Relaxed point defects in Bi3InO6 (R-3)

Each is one defect in a periodic cell, named by the atoms that it adds and removes. Nearby atoms may have rearranged, and its site needn't be the most stable one. Unless it was free, the lattice is the bulk crystal's, which may come from another functional.

One Bi vacancy (Bi17In6O36, charge -3), loosely relaxed in r2SCAN:
59
Lattice="5.1638 -8.9439 0 -5.1638 -8.9439 0 0 0 -10.7482" pbc="T T T"
In 5.064 -8.859 -10.672
O 1.791 -12.398 -10.155
O -1.384 -13.112 -10.133
O -0.369 -10.118 -10.05
O 3.097 -9.009 -9.774
O -3.863 -7.658 -9.637
Bi 0.977 -8.321 -9.275
Bi -2.58 -5.576 -9.283
Bi 1.668 -4.094 -9.327
O 0.516 -1.422 -9.246
In 0.016 -11.952 -8.919
Bi 3.542 -10.9 -8.624
Bi -2.748 -9.216 -8.612
O 1.584 -6.117 -8.643
O -0.841 -4.409 -8.453
O -1.212 -7.354 -8.359
O 0.855 -13.582 -7.81
O -1.823 -11.685 -7.784
O 1.268 -10.517 -7.823
In -0.027 -5.966 -7.185
O 3.802 -10.177 -6.563
O -3.309 -9.242 -6.503
O -0.618 -15.958 -6.216
O 0.807 -7.533 -5.906
O 1.037 -4.524 -5.905
Bi 0.758 -14.311 -5.842
Bi -2.413 -11.537 -5.764
Bi 1.628 -10.012 -5.751
O -1.62 -5.788 -5.661
In -0.018 -17.823 -5.406
O -0.996 -13.195 -5.03
O -0.685 -10.354 -4.966
Bi -1.619 -7.884 -4.97
Bi 2.526 -6.464 -5.042
Bi -0.846 -3.656 -5.045
O 1.792 -12.046 -4.862
O 0.368 -1.738 -4.254
O 3.272 -8.494 -4.222
O -3.742 -7.702 -4.159
In 0.048 -11.9 -3.602
O -0.477 -4.195 -2.995
O 1.838 -6.501 -2.878
O -1.27 -7.409 -2.849
O 0.989 -10.461 -2.254
O 0.705 -13.49 -2.244
O -1.649 -11.758 -2.243
Bi 0.816 -2.264 -2.213
Bi 2.694 -8.503 -2.126
Bi -3.542 -7.133 -2.091
In 0.022 -5.975 -1.786
O -0.648 -16.346 -1.442
Bi -1.59 -13.794 -1.412
Bi 2.485 -12.423 -1.435
O -3.536 -9.21 -1.405
O 4.188 -10.372 -1.343
Bi -0.797 -9.591 -1.349
O -1.779 -5.42 -0.694
O 1.366 -4.632 -0.692
O 0.52 -7.797 -0.617

One Bi vacancy (Bi17In6O36, charge -2, atomic moments summing to 0.9 μB), loosely relaxed in r2SCAN:
59
Lattice="5.1638 -8.9439 0 -5.1638 -8.9439 0 0 0 -10.7482" pbc="T T T"
In 5.042 -8.791 -10.671
O 1.77 -12.487 -10.153
O -1.393 -13.151 -10.114
O -0.319 -10.141 -10.051
O 3.071 -8.945 -9.738
O -3.83 -7.56 -9.629
Bi 1.698 -4.104 -9.352
Bi 1.006 -8.313 -9.284
Bi -2.609 -5.573 -9.285
O 0.518 -1.283 -9.224
In 0.02 -11.981 -8.921
O 1.545 -6.098 -8.65
Bi 3.535 -10.884 -8.627
Bi -2.733 -9.212 -8.601
O -1.337 -7.242 -8.38
O -0.969 -4.407 -8.41
O 0.908 -13.674 -7.87
O -1.816 -11.667 -7.808
O 1.31 -10.564 -7.844
In -0.056 -5.944 -7.176
O 3.816 -10.206 -6.577
O -3.295 -9.239 -6.513
O -0.618 -15.971 -6.205
O 0.787 -7.543 -5.958
O 1.013 -4.508 -5.917
Bi 0.776 -14.338 -5.841
Bi -2.402 -11.549 -5.775
Bi 1.627 -10.026 -5.756
O -1.628 -5.796 -5.623
In -0.011 -17.846 -5.406
O -0.989 -13.217 -5.057
Bi 2.509 -6.468 -5.082
O -0.671 -10.379 -4.981
Bi -0.855 -3.656 -5.012
O 1.791 -12.053 -4.88
Bi -1.591 -7.884 -4.945
O 3.256 -8.502 -4.259
O -3.74 -7.697 -4.166
O 0.378 -1.741 -4.233
In 0.058 -11.919 -3.611
O 1.855 -6.489 -2.889
O -0.524 -4.191 -2.94
O -1.258 -7.411 -2.826
O 0.728 -13.506 -2.259
O -1.639 -11.767 -2.251
O 1.012 -10.484 -2.256
Bi 2.69 -8.503 -2.156
Bi 0.813 -2.237 -2.18
Bi -3.54 -7.128 -2.101
In 0.038 -5.981 -1.78
O -0.649 -16.335 -1.462
Bi -1.589 -13.798 -1.425
Bi 2.489 -12.432 -1.438
O -3.537 -9.19 -1.368
O 4.181 -10.362 -1.3
Bi -0.766 -9.622 -1.343
O 1.379 -4.638 -0.698
O 0.555 -7.808 -0.613
O -1.776 -5.434 -0.632

One In vacancy (Bi18In5O36, charge -3), relaxed in r2SCAN:
59
Lattice="5.1638 -8.9439 0 -5.1638 -8.9439 0 0 0 -10.7482" pbc="T T T"
O -1.283 -13.281 -10.137
O 1.807 -12.372 -10.142
O -0.508 -10.144 -10.146
Bi 0.8 -8.285 -9.279
Bi -2.414 -5.503 -9.286
Bi 1.599 -4.106 -9.289
O 3.297 -8.649 -9.169
O -3.982 -7.487 -9.235
O 0.664 -1.732 -9.197
In -0.002 -11.928 -8.989
Bi -0.776 -15.72 -8.718
Bi 3.674 -10.705 -8.708
Bi -2.895 -9.344 -8.709
O -1.059 -7.291 -8.47
O 1.667 -6.203 -8.506
O -0.617 -4.393 -8.501
O 0.515 -13.699 -7.837
O -1.799 -11.497 -7.835
O 1.266 -10.578 -7.84
In 0 -5.96 -7.123
O -0.459 -16.108 -6.578
O 3.854 -10.266 -6.56
O -3.374 -9.427 -6.566
Bi 0.785 -14.262 -5.81
Bi -2.415 -11.443 -5.813
Bi 1.624 -10.078 -5.814
O 1.022 -4.596 -5.758
O 0.663 -7.521 -5.742
O -1.684 -5.756 -5.733
In 0 0 -5.374
O -1.022 -13.296 -4.987
O 1.686 -12.13 -5.014
O -0.667 -10.368 -5.006
Bi -1.621 -7.809 -4.936
Bi 2.412 -6.442 -4.936
Bi -0.788 -3.632 -4.939
O 3.372 -8.463 -4.185
O -3.857 -7.617 -4.192
O 0.463 -1.781 -4.175
In 0 -11.929 -3.625
O -1.26 -7.318 -2.908
O 1.799 -6.381 -2.916
O -0.528 -4.193 -2.913
O 1.057 -10.592 -2.281
O 0.62 -13.495 -2.248
O -1.667 -11.687 -2.241
Bi 2.899 -8.544 -2.043
Bi -3.682 -7.185 -2.046
Bi 0.776 -2.163 -2.038
In 0 -5.961 -1.762
O -0.663 -16.155 -1.553
O -3.303 -9.241 -1.59
Bi -1.604 -13.786 -1.461
Bi 2.417 -12.389 -1.461
O 3.983 -10.397 -1.522
Bi -0.798 -9.6 -1.469
O 0.508 -7.744 -0.601
O -1.806 -5.514 -0.605
O 1.285 -4.612 -0.612

One interstitial O atom (Bi18In6O37, charge -2), loosely relaxed in r2SCAN:
61
Lattice="5.1638 -8.9439 0 -5.1638 -8.9439 0 0 0 -10.7482" pbc="T T T"
In -5.114 -8.922 -10.743
O -1.324 -13.187 -10.075
O 1.762 -12.456 -10.113
O -0.431 -10.088 -10.127
O 0.756 -1.602 -9.531
O -4.08 -7.554 -9.373
Bi -2.517 -5.452 -9.406
Bi 0.876 -8.44 -9.285
Bi 1.64 -4.062 -9.254
O 3.701 -8.789 -9.191
In 0 -11.886 -8.912
O -0.641 -4.63 -8.742
Bi -2.637 -9.33 -8.61
Bi -0.836 -15.655 -8.532
O -0.882 -7.624 -8.311
O 1.825 -6.114 -8.349
Bi -1.135 -1.97 -8.323
O -1.874 -11.406 -7.906
O 0.589 -13.658 -7.801
O 1.065 -10.339 -7.807
In 0.035 -5.996 -7.147
O 0.412 -2.761 -6.995
O -0.446 -16.072 -6.486
O -3.287 -9.3 -6.52
O 3.623 -9.962 -6.407
Bi -2.748 -11.449 -5.873
O -1.684 -5.646 -5.902
O 0.735 -7.561 -5.761
Bi 0.856 -14.149 -5.721
Bi 1.498 -9.925 -5.749
O 1.006 -4.787 -5.498
In -0.007 -17.865 -5.329
O 1.518 -12.074 -5.053
Bi -0.785 -3.618 -5.087
Bi -1.599 -7.906 -5.046
O -1.052 -13.353 -4.929
Bi 2.454 -6.372 -4.919
O -0.946 -10.187 -4.821
O -3.784 -7.691 -4.234
O 0.602 -1.793 -4.243
O 3.391 -8.487 -4.091
In -0.163 -11.844 -3.649
O -1.311 -7.329 -2.936
O -0.451 -4.089 -2.884
O 1.838 -6.422 -2.844
O 0.642 -13.38 -2.263
O 0.98 -10.496 -2.298
O -1.831 -11.788 -2.245
Bi -3.55 -7.033 -2.196
Bi 0.83 -2.364 -2.151
Bi 2.767 -8.507 -2.082
In -0.02 -5.922 -1.785
Bi 2.36 -12.312 -1.468
Bi -0.836 -9.467 -1.46
Bi -1.635 -13.786 -1.387
O 4.15 -10.249 -1.376
O -0.641 -16.319 -1.342
O -3.384 -9.03 -1.322
O -1.923 -5.447 -0.76
O 0.268 -7.726 -0.613
O 1.336 -4.604 -0.648

One interstitial O atom (Bi18In6O37, charge -1, atomic moments summing to 0.9 μB), loosely relaxed in r2SCAN:
61
Lattice="5.1638 -8.9439 0 -5.1638 -8.9439 0 0 0 -10.7482" pbc="T T T"
In -5.092 -8.922 -10.733
O -1.344 -13.197 -10.057
O 1.765 -12.443 -10.111
O -0.462 -10.095 -10.134
O 0.768 -1.611 -9.53
Bi -2.526 -5.446 -9.416
Bi 0.898 -8.443 -9.323
O -4.074 -7.561 -9.335
Bi 1.626 -4.066 -9.252
O 3.713 -8.786 -9.184
In -0.007 -11.894 -8.912
O -0.675 -4.617 -8.676
Bi -2.609 -9.316 -8.633
Bi -0.833 -15.642 -8.54
O 1.786 -6.174 -8.413
Bi 4.02 -10.892 -8.329
O -0.858 -7.662 -8.329
O -1.891 -11.423 -7.911
O 0.583 -13.665 -7.794
O 1.065 -10.337 -7.823
In 0.031 -6.043 -7.17
O 0.433 -2.684 -6.975
O -0.474 -16.053 -6.472
O -3.213 -9.264 -6.496
O 3.628 -9.986 -6.384
Bi -2.757 -11.443 -5.903
O -1.689 -5.833 -5.859
Bi 1.473 -9.947 -5.755
Bi 0.835 -14.184 -5.721
O 0.655 -7.557 -5.67
O 1.016 -4.777 -5.591
In -0.002 -17.858 -5.352
O 1.465 -12.078 -5.062
Bi -0.743 -3.59 -5.116
Bi -1.574 -7.913 -5.023
O -1.082 -13.446 -4.859
Bi 2.466 -6.355 -4.91
O -0.918 -10.191 -4.848
O -3.732 -7.713 -4.258
O 0.544 -1.836 -4.281
O 3.454 -8.395 -4.087
In -0.184 -11.859 -3.633
O -1.312 -7.29 -2.962
O -0.414 -4.078 -2.927
O 1.859 -6.365 -2.843
O 0.983 -10.517 -2.281
O 0.627 -13.38 -2.24
O -1.836 -11.77 -2.238
Bi -3.541 -7.014 -2.194
Bi 0.823 -2.374 -2.15
Bi 2.801 -8.484 -2.09
In -0.016 -5.906 -1.78
Bi 2.333 -12.287 -1.467
Bi -0.845 -9.493 -1.455
Bi -1.629 -13.776 -1.377
O 4.159 -10.228 -1.387
O -0.642 -16.297 -1.294
O -3.353 -8.985 -1.298
O -1.936 -5.466 -0.776
O 1.299 -4.552 -0.652
O 0.275 -7.725 -0.637

One interstitial Bi atom (Bi19In6O36, charge +5), loosely relaxed in r2SCAN:
61
Lattice="5.1638 -8.9439 0 -5.1638 -8.9439 0 0 0 -10.7482" pbc="T T T"
O -0.68 -10.096 -10.157
O -1.28 -13.487 -10.142
O 1.777 -12.307 -10.12
O 3.127 -8.814 -9.916
Bi 1.696 -4.228 -9.529
O -4.105 -7.584 -9.409
Bi 0.8 -8.21 -9.335
Bi -2.385 -5.469 -9.265
O 0.742 -1.443 -9.273
In -0.123 -11.969 -9.016
Bi 3.075 -10.774 -9.013
Bi -2.607 -9.148 -8.612
O 1.655 -6.185 -8.607
Bi -0.762 -15.522 -8.532
O -1.09 -7.224 -8.454
O -0.7 -4.321 -8.408
O 1.203 -10.547 -7.979
O 0.42 -13.787 -7.875
O -1.86 -11.55 -7.797
Bi 0.461 -2.233 -7.273
In 0.032 -5.934 -7.099
O 3.911 -10.013 -6.824
O -3.528 -9.395 -6.604
O -0.461 -15.947 -6.396
Bi 1.69 -9.973 -5.784
Bi 0.88 -14.323 -5.721
Bi -2.088 -11.67 -5.655
O 0.663 -7.581 -5.75
O 1.095 -4.678 -5.695
O -1.616 -5.859 -5.587
In -0.057 -17.735 -5.22
O -0.471 -10.375 -5.013
Bi -1.501 -7.979 -4.986
Bi 2.383 -6.423 -4.947
Bi -0.977 -3.789 -4.891
O -0.843 -13.268 -4.799
O 1.96 -11.953 -4.761
O 3.182 -8.628 -4.254
O 0.369 -1.775 -4.337
O -3.877 -7.417 -4.229
In 0.241 -11.817 -3.495
O -0.589 -4.225 -2.856
O -1.18 -7.73 -2.831
O 1.858 -6.536 -2.842
O 0.9 -10.122 -2.294
Bi 0.898 -2.325 -2.328
O 0.838 -13.483 -2.218
O -1.492 -11.537 -2.152
Bi -3.582 -6.967 -2.152
Bi 2.7 -8.555 -2.129
In 0.023 -6.04 -1.807
Bi -1.495 -13.849 -1.534
O -0.502 -16.26 -1.433
Bi 2.613 -12.449 -1.417
Bi -0.945 -9.529 -1.424
O -0.783 -1.413 -1.361
O -3.158 -9.153 -1.333
O 1.459 -4.732 -0.823
O 0.269 -7.841 -0.643
O -1.712 -5.364 -0.61
In -5.139 -8.926 -0.008

One interstitial Bi atom (Bi19In6O36, charge +3), loosely relaxed in r2SCAN:
61
Lattice="5.1638 -8.9439 0 -5.1638 -8.9439 0 0 0 -10.7482" pbc="T T T"
O -1.291 -13.439 -10.077
O 1.765 -12.254 -10.103
O -0.656 -10.078 -10.023
O 3.096 -8.861 -9.877
Bi 1.656 -4.179 -9.495
O -4.104 -7.569 -9.432
Bi 0.844 -8.208 -9.348
Bi -2.383 -5.466 -9.26
O 0.75 -1.411 -9.203
In -0.146 -11.925 -8.964
Bi 3.087 -10.825 -8.985
Bi -0.768 -15.49 -8.554
Bi -2.601 -9.119 -8.58
O 1.688 -6.146 -8.576
O -1.083 -7.186 -8.515
O -0.655 -4.319 -8.451
O 1.248 -10.619 -7.89
O 0.366 -13.761 -7.85
O -1.854 -11.463 -7.68
Bi 0.464 -2.165 -7.187
In 0.034 -5.918 -7.118
O 3.883 -9.974 -6.763
O -3.566 -9.335 -6.554
O -0.479 -15.937 -6.414
Bi 0.852 -14.309 -5.72
Bi 1.667 -9.982 -5.744
O 0.624 -7.53 -5.738
O -1.682 -5.815 -5.717
O 1.051 -4.648 -5.679
Bi -2.102 -11.603 -5.55
In -0.109 -17.693 -5.165
O -0.48 -10.351 -4.869
Bi -1.542 -7.846 -4.913
Bi 2.355 -6.408 -4.932
Bi -0.98 -3.776 -4.864
O -0.881 -13.257 -4.828
O 1.91 -11.986 -4.797
O 0.279 -1.738 -4.298
O 3.122 -8.565 -4.242
O -3.933 -7.374 -4.192
In 0.232 -11.891 -3.452
O -1.299 -7.324 -2.884
O 1.802 -6.516 -2.854
O -0.643 -4.226 -2.856
Bi 0.884 -2.296 -2.251
O 0.767 -13.585 -2.203
O -1.532 -11.738 -2.154
O 1.071 -10.437 -2.11
Bi 2.606 -8.492 -2.06
Bi -3.618 -7.031 -2.081
In -0.008 -5.991 -1.76
Bi -1.499 -13.858 -1.493
O -0.626 -16.344 -1.392
Bi 2.586 -12.389 -1.426
Bi -0.877 -9.64 -1.396
O -3.544 -9.238 -1.424
O -0.876 -1.682 -1.125
O 1.384 -4.641 -0.779
O 0.557 -7.78 -0.662
O -1.727 -5.378 -0.541
In 5.135 -8.975 -0.004

One interstitial Bi atom (Bi19In6O36, charge +2, atomic moments summing to 0.8 μB), loosely relaxed in r2SCAN:
61
Lattice="5.1638 -8.9439 0 -5.1638 -8.9439 0 0 0 -10.7482" pbc="T T T"
In -5.09 -8.829 -10.727
O -1.298 -13.433 -10.057
O 1.688 -12.497 -10.146
O -0.665 -10.132 -9.993
O 3.406 -8.505 -9.595
Bi 2.933 -10.674 -9.373
O -4.272 -10.381 -9.386
Bi 1.726 -4.212 -9.446
Bi 0.82 -8.161 -9.312
O -4.088 -7.518 -9.344
Bi -2.438 -5.523 -9.288
In -0.107 -11.979 -8.916
Bi -0.769 -15.551 -8.469
Bi -2.535 -9.295 -8.511
O -1.005 -7.25 -8.467
O 1.693 -6.164 -8.514
O -0.688 -4.384 -8.509
O 1.315 -10.641 -7.913
O 0.508 -13.725 -7.774
O -1.834 -11.428 -7.712
Bi 0.061 -2.211 -7.488
In 0.015 -5.897 -7.1
O 3.794 -9.86 -6.557
O -3.653 -9.58 -6.583
O -0.436 -15.963 -6.338
Bi 1.685 -9.979 -5.792
Bi 0.85 -14.237 -5.681
O 0.66 -7.491 -5.725
O -1.641 -5.736 -5.661
O 1.053 -4.615 -5.677
Bi -2.33 -11.532 -5.596
In -0.051 -17.767 -5.145
Bi -1.516 -7.858 -4.964
O -0.957 -13.217 -4.9
O -0.672 -10.295 -4.867
Bi 2.401 -6.39 -4.924
O 1.859 -11.972 -4.846
Bi -0.905 -3.736 -4.832
O 3.172 -8.564 -4.177
O -3.82 -7.508 -4.221
O 0.388 -1.742 -4.11
In 0.104 -11.844 -3.542
O -1.24 -7.385 -2.926
O 1.873 -6.431 -2.834
O -0.599 -4.224 -2.825
O 0.781 -13.564 -2.344
O -1.63 -11.76 -2.172
Bi -3.553 -7.046 -2.155
O 1.047 -10.516 -2.119
Bi 2.701 -8.528 -2.067
Bi 0.849 -2.25 -2.089
In 0.004 -6.018 -1.767
O -0.581 -16.333 -1.497
Bi -1.55 -13.873 -1.494
Bi 2.481 -12.475 -1.488
Bi -0.857 -9.652 -1.368
O -3.475 -9.182 -1.402
O 4.178 -10.358 -1.142
O 1.425 -4.751 -0.709
O 0.46 -7.783 -0.617
O -1.784 -5.465 -0.609

One interstitial In atom (Bi18In7O36, charge +3), relaxed in r2SCAN:
61
Lattice="5.1638 -8.9439 0 -5.1638 -8.9439 0 0 0 -10.7482" pbc="T T T"
O -1.284 -13.356 -10.095
O 1.87 -12.344 -10.096
O -0.578 -10.119 -10.105
Bi 0.917 -8.188 -9.388
Bi -2.393 -5.645 -9.393
Bi 1.46 -4.062 -9.394
O 3.519 -8.92 -9.269
O -4.335 -7.524 -9.289
O 0.804 -1.431 -9.278
In 0.001 -11.932 -9.047
Bi -0.929 -15.189 -8.678
Bi 3.289 -11.093 -8.686
Bi -2.35 -9.496 -8.694
O -0.969 -7.333 -8.589
O 1.648 -6.124 -8.608
O -0.698 -4.453 -8.601
O 1.322 -10.672 -7.852
O 0.41 -13.695 -7.834
O -1.744 -11.404 -7.848
In -5.151 -8.949 -7.757
In -0.006 -5.966 -7.148
O 3.918 -10.223 -6.555
O -3.421 -9.397 -6.555
O -0.458 -16.182 -6.543
O 0.634 -7.53 -5.772
O -1.685 -5.736 -5.772
O 1.039 -4.618 -5.798
Bi 0.824 -14.247 -5.736
Bi -2.425 -11.48 -5.749
Bi 1.588 -10.052 -5.748
O -1.032 -13.309 -4.951
O 1.703 -12.128 -4.979
O -0.673 -10.355 -4.98
Bi -1.589 -7.817 -4.98
Bi 2.397 -6.41 -4.983
Bi -0.811 -3.659 -4.99
In 5.156 -8.939 -4.93
O 3.232 -8.554 -4.177
O -3.873 -7.47 -4.172
O 0.608 -1.85 -4.172
In 0 -11.926 -3.6
O -1.326 -7.326 -2.902
O 1.832 -6.442 -2.91
O -0.511 -4.143 -2.915
O 1.026 -10.537 -2.252
O 0.672 -13.497 -2.224
O -1.701 -11.723 -2.221
Bi 2.677 -8.512 -2.092
Bi -3.561 -7.022 -2.085
Bi 0.857 -2.36 -2.086
In -0.004 -5.963 -1.827
Bi -1.578 -13.834 -1.493
Bi 2.453 -12.343 -1.491
Bi -0.862 -9.6 -1.496
O -0.694 -16.312 -1.343
O 4.131 -10.362 -1.298
O -3.452 -9.138 -1.337
O 0.496 -7.763 -0.682
O -1.811 -5.48 -0.684
O 1.309 -4.622 -0.691
In 5.157 -8.945 -0.023

One interstitial In atom (Bi18In7O36, charge +1), loosely relaxed in r2SCAN:
61
Lattice="5.1638 -8.9439 0 -5.1638 -8.9439 0 0 0 -10.7482" pbc="T T T"
O 1.947 -12.33 -10.081
O -0.452 -10.13 -10.137
O -1.178 -13.289 -9.946
O 3.419 -9.068 -9.604
O -3.996 -7.809 -9.608
Bi 0.875 -8.317 -9.387
Bi -2.516 -5.676 -9.364
Bi 1.243 -3.943 -9.412
O 0.626 -1.636 -9.312
In 0.109 -11.834 -8.953
O 1.515 -6.17 -8.785
Bi -2.627 -9.384 -8.654
Bi 3.424 -10.973 -8.558
O -0.743 -4.528 -8.605
O -1.074 -7.418 -8.547
Bi -1.476 -14.515 -8.066
In -0.345 -17.049 -8.013
O 1.334 -10.479 -7.834
O 0.705 -13.592 -7.711
O -1.621 -11.329 -7.711
In 0.001 -6.066 -7.192
O -3.748 -8.843 -6.862
O 3.789 -9.681 -6.745
O -0.664 -15.923 -6.022
O 0.808 -7.63 -5.882
O 1.012 -4.63 -5.907
O -1.665 -5.834 -5.792
Bi 0.975 -14.192 -5.665
Bi -2.264 -11.663 -5.743
Bi 1.566 -9.942 -5.713
In 5.104 -8.908 -5.119
Bi -0.804 -3.686 -5.096
Bi -1.647 -7.906 -4.988
O -0.98 -13.229 -4.925
O 1.759 -12.175 -4.883
Bi 2.465 -6.45 -4.895
O -0.672 -10.378 -4.835
O 0.395 -1.853 -4.356
O 3.148 -8.577 -4.167
O -3.744 -7.703 -4.143
In 0.096 -11.956 -3.503
O -0.467 -4.263 -3.081
O -1.25 -7.379 -2.958
O 1.909 -6.523 -2.733
Bi 0.927 -2.498 -2.3
O 0.653 -13.632 -2.163
O 1.098 -10.579 -2.185
O -1.554 -11.872 -2.072
Bi 2.658 -8.522 -2.06
Bi -3.526 -7.187 -2.062
In 0.005 -5.999 -1.808
O -0.569 -16.521 -1.514
Bi -0.816 -9.673 -1.458
O -3.409 -9.336 -1.452
Bi 2.547 -12.401 -1.428
Bi -1.423 -13.89 -1.293
O -0.884 -1.759 -1.338
O 0.486 -7.824 -0.703
O -1.793 -5.518 -0.658
O 1.164 -4.463 -0.726
In 0.026 -0.221 -0.132

One interstitial In atom (Bi18In7O36, charge +2, atomic moments summing to 0.7 μB), loosely relaxed in r2SCAN:
61
Lattice="5.1638 -8.9439 0 -5.1638 -8.9439 0 0 0 -10.7482" pbc="T T T"
O -1.265 -13.329 -10.101
O 1.868 -12.323 -10.102
O -0.581 -10.135 -10.115
Bi 0.944 -8.218 -9.392
Bi -2.442 -5.686 -9.379
Bi 1.439 -4.03 -9.369
O 3.499 -8.898 -9.271
O -4.295 -7.533 -9.29
O 0.757 -1.464 -9.285
In 0.01 -11.929 -9.027
Bi 3.286 -11.126 -8.667
Bi -2.341 -9.469 -8.709
Bi -1.024 -15.113 -8.631
O -1.006 -7.358 -8.566
O 1.599 -6.173 -8.643
O -0.684 -4.461 -8.604
O 0.522 -13.694 -7.857
O -1.746 -11.417 -7.851
In 0.007 -17.864 -7.777
O 1.303 -10.635 -7.839
In -0.014 -5.982 -7.162
O -3.431 -9.404 -6.561
O -0.422 -16.187 -6.497
O 3.918 -10.183 -6.541
Bi 0.84 -14.255 -5.754
Bi -2.425 -11.483 -5.769
O 0.639 -7.531 -5.767
O -1.679 -5.741 -5.761
O 1.033 -4.631 -5.8
Bi 1.598 -10.039 -5.742
O -1.024 -13.306 -4.964
O 1.715 -12.123 -4.972
O -0.675 -10.358 -4.98
Bi -1.581 -7.826 -4.974
Bi 2.408 -6.395 -4.993
Bi -0.812 -3.662 -4.992
In -0.002 -17.883 -4.946
O 3.235 -8.558 -4.178
O -3.857 -7.485 -4.163
O 0.61 -1.85 -4.17
In 0.002 -11.932 -3.604
O -1.308 -7.332 -2.903
O 1.834 -6.424 -2.919
O -0.518 -4.148 -2.921
O 1.023 -10.538 -2.259
O 0.675 -13.504 -2.225
O -1.698 -11.733 -2.224
Bi 2.679 -8.511 -2.101
Bi -3.563 -7.026 -2.082
Bi 0.858 -2.35 -2.081
In -0.001 -5.959 -1.814
Bi -1.575 -13.837 -1.47
Bi 2.458 -12.348 -1.48
Bi -0.859 -9.602 -1.492
O -0.674 -16.326 -1.398
O 4.13 -10.343 -1.319
O -3.464 -9.149 -1.349
O 0.483 -7.767 -0.683
O -1.813 -5.47 -0.676
O 1.31 -4.624 -0.673
In 5.147 -8.928 -0.011

O in place of one Bi atom (Bi17In6O37, charge +1), loosely relaxed in r2SCAN:
60
Lattice="5.1638 -8.9439 0 -5.1638 -8.9439 0 0 0 -10.7482" pbc="T T T"
In 4.954 -8.857 -10.658
O -1.393 -13.097 -10.086
O 1.82 -12.392 -10.144
O -0.261 -10.057 -10.122
O 2.929 -9.096 -9.774
Bi -2.643 -5.373 -9.35
Bi 0.923 -8.41 -9.338
Bi 1.677 -4.297 -9.332
O 0.416 -1.537 -9.323
O 0.666 -16.583 -8.966
In 0.011 -11.847 -8.95
O 1.544 -6.421 -8.659
Bi -2.799 -9.425 -8.586
Bi 3.512 -10.927 -8.548
O -0.847 -4.564 -8.502
O -0.869 -7.812 -8.322
O -0.489 -16.386 -8.055
O -1.829 -11.398 -7.901
O 1.244 -10.092 -7.902
O 1.128 -13.224 -7.766
In -0.089 -6.122 -7.182
O -0.014 -16.17 -6.74
O 3.805 -10.22 -6.514
O -3.276 -9.45 -6.521
O 1.017 -4.716 -5.883
Bi 1 -14.051 -5.817
Bi -2.39 -11.495 -5.782
Bi 1.637 -9.873 -5.686
O 0.767 -7.568 -5.741
O -1.688 -5.803 -5.726
In -5.119 -9 -5.384
O -0.931 -13.182 -5.085
O -0.723 -10.314 -4.994
Bi 2.415 -6.318 -5.021
Bi -0.786 -3.66 -5.038
O 1.781 -12.104 -4.89
Bi -1.63 -7.909 -4.936
O 3.339 -8.515 -4.314
O 0.554 -1.857 -4.275
O -3.812 -7.761 -4.177
In -0.001 -11.846 -3.612
O 1.802 -6.334 -2.977
O -0.482 -4.097 -2.929
O -1.264 -7.429 -2.83
O 0.963 -10.313 -2.4
O -1.73 -11.715 -2.283
O 0.639 -13.381 -2.184
Bi 2.73 -8.519 -2.227
Bi 0.822 -2.273 -2.164
Bi -3.647 -7.08 -2.126
In -0.009 -5.931 -1.796
Bi 2.467 -12.371 -1.495
O 4.139 -10.222 -1.487
O -0.664 -16.289 -1.376
Bi -1.567 -13.733 -1.413
Bi -0.825 -9.493 -1.442
O -3.517 -8.998 -1.099
O -1.847 -5.341 -0.735
O 0.453 -7.755 -0.579
O 1.306 -4.59 -0.649

O in place of one Bi atom (Bi17In6O37, charge +3), loosely relaxed in r2SCAN:
60
Lattice="5.1638 -8.9439 0 -5.1638 -8.9439 0 0 0 -10.7482" pbc="T T T"
In 4.944 -8.861 -10.693
O -1.376 -13.157 -10.07
O 1.844 -12.383 -10.136
O -0.297 -10.052 -10.122
O 2.947 -9.067 -9.732
Bi 0.926 -8.412 -9.351
Bi -2.603 -5.382 -9.388
Bi 1.684 -4.345 -9.337
O 0.4 -1.423 -9.279
In 0.015 -11.848 -8.992
O 0.615 -16.448 -8.935
Bi -2.741 -9.431 -8.576
O 1.543 -6.442 -8.647
Bi 3.526 -10.913 -8.536
O -0.825 -4.58 -8.525
O -0.872 -7.822 -8.34
O -0.403 -16.134 -8.018
O -1.811 -11.355 -7.923
O 1.23 -10.08 -7.902
O 1.155 -13.195 -7.787
In -0.123 -6.144 -7.19
O 0.081 -16.099 -6.734
O 3.813 -10.214 -6.486
O -3.278 -9.457 -6.48
Bi 1.054 -13.991 -5.867
O 0.942 -4.763 -5.861
Bi -2.375 -11.507 -5.816
O 0.761 -7.611 -5.761
O -1.864 -5.894 -5.808
Bi 1.592 -9.844 -5.716
In 0.042 -0.109 -5.314
O -0.879 -13.245 -5.115
O -0.711 -10.363 -5.018
Bi 2.393 -6.343 -5.014
Bi -0.749 -3.628 -5.011
O 1.74 -12.156 -4.918
Bi -1.686 -7.948 -4.931
O 3.332 -8.502 -4.338
O 0.59 -1.934 -4.282
O -3.824 -7.742 -4.212
In -0.019 -11.866 -3.597
O 1.788 -6.382 -2.975
O -0.447 -4.092 -2.902
O -1.324 -7.412 -2.829
O 0.961 -10.338 -2.403
O -1.744 -11.737 -2.289
O 0.64 -13.371 -2.166
Bi 2.718 -8.527 -2.233
Bi -3.626 -7.039 -2.112
Bi 0.834 -2.353 -2.131
In -0.012 -5.953 -1.791
Bi 2.455 -12.342 -1.489
O 4.163 -10.236 -1.5
O -0.695 -16.281 -1.37
Bi -1.551 -13.771 -1.402
Bi -0.842 -9.507 -1.444
O -3.459 -8.888 -0.988
O -1.871 -5.353 -0.757
O 1.303 -4.603 -0.655
O 0.463 -7.781 -0.6
